Relaxed surfaces of GaAl3N4 (P-43m)

Miller indices refer to the conventional cell with roughly a = 4.4 Å. A slab's termination, or an adsorbate's site, needn't be the most stable one. Unless it was free, the lattice is the bulk crystal's, which may come from another functional.

A (110) slab (12 Al, 4 Ga and 16 N atoms), relaxed in r2SCAN with the first 16 atoms held:
32
Lattice="4.4014 0 0 0 6.2245 0 0 0 24.8673" pbc="T T F"
Al 2.201 1.556 10.117
N 1.125 3.112 10.082
Al 2.201 4.668 10.117
N 1.125 0 10.151
Al 0 0 11.673
N 3.277 1.522 11.673
Ga 0 3.112 11.673
N 3.277 4.703 11.673
N 1.125 0 13.194
Al 2.201 1.556 13.229
Al 2.201 4.668 13.229
N 1.125 3.112 13.263
Ga 0 0 14.785
N 3.277 1.591 14.785
Al 0 3.112 14.785
N 3.277 4.634 14.785
N 1.194 0 6.969
N 1.135 3.112 7.038
Al 2.011 1.567 7.197
Al 2.011 4.657 7.197
Ga 0.005 0 8.505
N 3.294 1.588 8.547
Al 4.4 3.112 8.514
N 3.294 4.636 8.547
N 1.142 3.112 16.32
N 1.152 0 16.397
Al 2.204 1.561 16.386
Al 2.204 4.664 16.386
Al 4.233 0 17.703
Ga 4.211 3.112 17.716
N 3.324 1.523 17.878
N 3.324 4.702 17.878

A (210) slab (36 Al, 12 Ga and 48 N atoms), relaxed in r2SCAN:
96
Lattice="8.8027 0 0 0 9.8417 0 0 0 25.7501" pbc="T T F"
Al 0.925 3.718 7.189
Al 3.053 8.628 7.168
N 8.036 4.326 7.383
N 2.631 4.498 7.418
N 1.441 9.406 7.44
N 4.721 9.468 7.405
Al 6.071 0.778 7.958
Ga 4.001 5.632 8.023
Ga 8.647 5.9 8.164
Al 2.21 0.97 8.26
N 5.551 2.436 8.382
N 1.242 2.47 8.514
N 3.303 7.35 8.49
N 7.757 7.436 8.46
Al 6.66 3.856 8.691
Al 0.069 8.862 8.719
Al 4.379 8.822 9.13
N 7.597 0.412 9.196
Al 2.219 3.954 9.184
N 5.493 5.351 9.265
N 3.311 0.485 9.647
N 1.106 5.424 9.605
Ga 8.688 1.949 9.838
Al 6.603 6.893 9.799
Ga 4.486 2.023 9.916
Al 2.152 6.923 9.949
N 7.644 3.491 10.355
N 1.112 8.43 10.355
N 5.576 8.355 10.413
N 3.352 3.484 10.528
Al 6.647 0.002 10.853
Al 4.466 4.943 10.901
Al 2.155 0.007 11.011
Al 8.744 4.906 10.954
N 5.565 1.448 11.446
N 1.064 1.49 11.405
N 3.303 6.373 11.37
N 7.619 6.357 11.374
Al 6.601 2.966 11.848
Ga 8.781 7.865 11.846
Al 2.194 2.929 11.931
Ga 4.407 7.875 11.911
N 1.121 4.425 12.35
N 5.536 4.454 12.37
N 3.273 9.359 12.441
N 7.689 9.398 12.363
Al -0.001 1 12.879
Al 4.401 0.969 12.871
Al 2.202 5.891 12.856
Al 6.604 5.919 12.894
N 7.674 2.451 13.309
N 3.287 2.412 13.387
N 1.135 7.356 13.38
N 5.523 7.385 13.4
Ga 0.005 3.935 13.839
Al 6.595 8.881 13.819
Ga 4.38 3.945 13.904
Al 2.2 8.844 13.902
N 1.164 0.521 14.304
N 5.465 0.479 14.345
N 7.705 5.437 14.38
N 3.218 5.453 14.376
Al 6.556 1.961 14.739
Al 0.065 6.867 14.849
Al 4.343 6.904 14.796
Al 2.245 1.966 14.898
N 7.753 8.326 15.222
N 1.174 3.455 15.337
N 5.513 3.381 15.395
N 3.242 8.319 15.395
Al 6.553 4.887 15.801
Ga 0.085 9.787 15.834
Ga 4.286 0.019 15.912
Al 2.202 4.917 15.951
N 7.712 1.484 16.103
N 5.507 6.386 16.145
N 1.091 6.46 16.485
N 3.195 1.556 16.554
Al 8.78 2.988 16.62
Al 6.62 7.856 16.566
Al 4.47 2.948 17.031
Al 2.259 7.955 17.059
N 5.643 9.34 17.236
N 3.355 4.374 17.29
N 7.704 4.46 17.26
N 1.149 9.374 17.368
Al 6.612 0.998 17.49
Ga 4.246 5.91 17.586
Ga 8.403 6.178 17.727
Al 1.67 1.19 17.792
N 0.319 2.342 18.345
N 5.843 2.404 18.31
N 7.032 7.312 18.332
N 3.635 7.484 18.367
Al 7.454 3.182 18.582
Al 5.327 8.092 18.561

A (331) slab (33 Al, 11 Ga and 44 N atoms), relaxed in r2SCAN with the first 32 atoms held:
88
Lattice="6.2245 0 0 3.1122 13.5659 0 0 0 25.3275" pbc="T T F"
N 3.112 3.602 11.009
N 4.634 10.329 11.031
N 7.815 10.329 11.031
N 6.224 3.586 11.076
Al 1.556 4.641 11.289
Al 4.668 4.641 11.289
Al 3.112 11.424 11.289
Ga 6.224 11.424 11.289
N 1.522 1.047 12.041
N 4.703 1.047 12.041
N 3.112 7.886 12.019
N 6.224 7.87 12.086
Ga 3.112 2.142 12.299
Al 6.224 2.142 12.299
Al 4.668 8.925 12.299
Al 7.781 8.925 12.299
N 3.112 12.17 13.028
N 1.522 5.331 13.051
N 4.703 5.331 13.051
N 6.224 12.154 13.096
Ga 3.112 6.426 13.309
Al 6.224 6.426 13.309
Al 4.668 13.209 13.309
Al 7.781 13.209 13.309
N 6.224 2.888 14.038
N 3.112 2.872 14.105
N 4.703 9.615 14.061
N 7.746 9.615 14.061
Al 1.556 3.927 14.319
Al 4.668 3.927 14.319
Ga 3.112 10.71 14.319
Al 6.224 10.71 14.319
N 6.224 0.165 6.982
N 3.112 0.086 7.066
Al 1.566 0.869 7.393
Al 4.659 0.869 7.393
N 6.224 4.404 8.012
Ga 3.112 12.107 8.024
N 3.112 4.324 8.064
N 4.701 11.148 8.164
N 7.748 11.148 8.164
Al 6.224 12.151 8.176
Al 1.569 5.141 8.42
Al 4.655 5.141 8.42
N 1.586 1.798 9.02
N 4.639 1.798 9.02
N 3.112 8.607 9.128
N 6.224 8.661 9.111
Al 3.112 2.864 9.21
Ga 6.224 2.875 9.195
Al 4.65 9.614 9.19
Al 7.799 9.614 9.19
N 1.592 6.054 10.045
N 4.633 6.054 10.045
N 6.224 12.911 10.032
N 3.112 12.889 10.099
Al 3.112 7.168 10.221
Ga 6.224 7.168 10.211
Al 1.553 0.341 10.259
Al 4.671 0.341 10.259
N 1.597 0.349 15.126
N 4.628 0.349 15.126
N 6.224 7.122 15.142
N 3.112 7.192 15.157
Al 3.112 1.435 15.294
Ga 6.224 1.41 15.269
Al 4.696 8.212 15.362
Al 7.753 8.212 15.362
N 1.609 4.638 16.073
N 4.616 4.638 16.073
Al 3.112 5.65 16.059
N 6.224 11.469 16.105
N 3.112 11.474 16.189
Al 4.679 12.472 16.404
Al 7.77 12.472 16.404
Ga 6.224 5.774 16.626
N 4.633 8.945 17.087
N 7.816 8.945 17.087
Ga 6.224 9.832 17.139
Al 3.112 9.864 17.114
N 6.224 2.224 17.25
N 3.112 2.317 17.279
Al 1.512 3.28 17.277
Al 4.712 3.28 17.277
Al 6.224 0.578 18.124
N 4.644 13.26 18.115
N 7.805 13.26 18.115
Ga 3.112 0.583 18.17

A (221) slab (21 Al, 7 Ga and 28 N atoms), relaxed in r2SCAN with the first 20 atoms held:
56
Lattice="6.2245 0 0 3.1122 9.3367 0 0 0 23.8512" pbc="T T F"
Al 3.112 2.075 10.279
Ga 6.224 2.075 10.279
N 6.224 7.815 10.622
N 3.112 7.792 10.687
Al 4.668 8.818 11.013
Al 7.781 8.818 11.013
N 4.634 5.164 11.371
N 7.815 5.164 11.371
Al 3.112 6.224 11.746
Ga 6.224 6.224 11.746
N 3.112 2.628 12.089
N 6.224 2.605 12.154
Al 1.556 3.631 12.48
Al 4.668 3.631 12.48
N 4.634 9.314 12.838
N 7.815 9.314 12.838
Ga 3.112 1.037 13.213
Al 6.224 1.037 13.213
N 3.112 6.778 13.556
N 6.224 6.755 13.621
N 1.522 2.149 7.057
N 4.703 2.149 7.057
Ga 3.112 2.897 7.472
Al 6.224 2.926 7.504
N 6.224 8.914 7.907
N 3.112 8.952 7.883
Al 1.565 0.534 8.004
Al 4.659 0.534 8.004
N 4.707 6.244 8.554
N 7.742 6.244 8.554
Ga 3.112 7.227 8.622
Al 6.224 7.261 8.721
N 6.224 3.698 9.195
N 3.112 3.665 9.264
Al 4.665 4.703 9.498
Al 7.784 4.703 9.498
N 1.592 1.043 9.972
N 4.633 1.043 9.972
Al 4.654 7.776 13.912
Al 7.795 7.776 13.912
N 1.533 4.133 14.356
N 4.691 4.133 14.356
Ga 3.112 5.208 14.721
Al 6.224 5.197 14.712
N 6.224 1.589 15.077
Al 1.521 2.55 15.231
Al 4.704 2.55 15.231
N 3.112 1.625 15.328
N 4.684 8.29 15.809
N 7.765 8.29 15.809
Al 6.224 9.214 15.939
N 6.224 5.733 16.503
Ga 6.224 0.078 16.633
N 3.112 5.763 16.584
Al 4.675 6.618 16.622
Al 7.774 6.618 16.622

A (110) slab (24 Al, 8 Ga and 32 N atoms), relaxed in r2SCAN:
64
Lattice="6.2245 0 0 0 8.8027 0 0 0 26.4578" pbc="T T F"
N 0 7.58 6.951
N 3.112 7.631 7.029
Al 1.563 6.834 7.204
Al 4.661 6.834 7.204
Ga 0 0.202 8.302
Al 3.112 0.143 8.379
N 1.588 5.419 8.473
N 4.637 5.419 8.473
N 1.593 1.128 8.569
N 4.632 1.128 8.569
Ga 0 4.462 8.79
Al 3.112 4.457 8.79
N 3.112 7.64 10.038
Al 1.555 2.12 10.07
Al 4.669 2.12 10.07
N 3.112 3.239 10.114
N 0 7.636 10.123
N 0 3.243 10.185
Al 1.55 6.649 10.159
Al 4.675 6.649 10.159
Al 0 8.775 11.622
Ga 3.112 8.781 11.624
N 1.521 1.1 11.682
N 4.703 1.1 11.682
Al 0 4.372 11.722
Ga 3.112 4.366 11.725
N 1.525 5.489 11.66
N 4.7 5.489 11.66
Al 1.555 2.17 13.229
Al 4.669 2.17 13.229
N 0 3.246 13.22
Al 1.557 6.571 13.229
Al 4.668 6.571 13.229
N 0 7.645 13.17
N 3.112 7.648 13.238
N 3.112 3.244 13.288
Ga 0 8.767 14.733
Al 3.112 8.773 14.736
N 1.587 1.087 14.798
N 4.637 1.087 14.798
Ga 0 4.379 14.834
Al 3.112 4.374 14.835
N 1.591 5.502 14.776
N 4.634 5.502 14.776
Al 1.563 2.248 16.299
Al 4.662 2.248 16.299
N 3.112 3.234 16.335
N 0 7.64 16.344
N 3.112 7.644 16.273
N 0 3.239 16.419
Al 1.557 6.522 16.388
Al 4.667 6.522 16.388
Al 0 0.056 17.667
Ga 3.112 0.061 17.668
N 1.52 5.529 17.889
N 4.705 5.529 17.889
N 1.525 1.017 17.985
N 4.7 1.017 17.985
Al 0 4.545 18.079
Ga 3.112 4.603 18.155
Al 1.549 2.433 19.253
Al 4.675 2.433 19.253
N 0 3.229 19.429
N 3.112 3.178 19.507
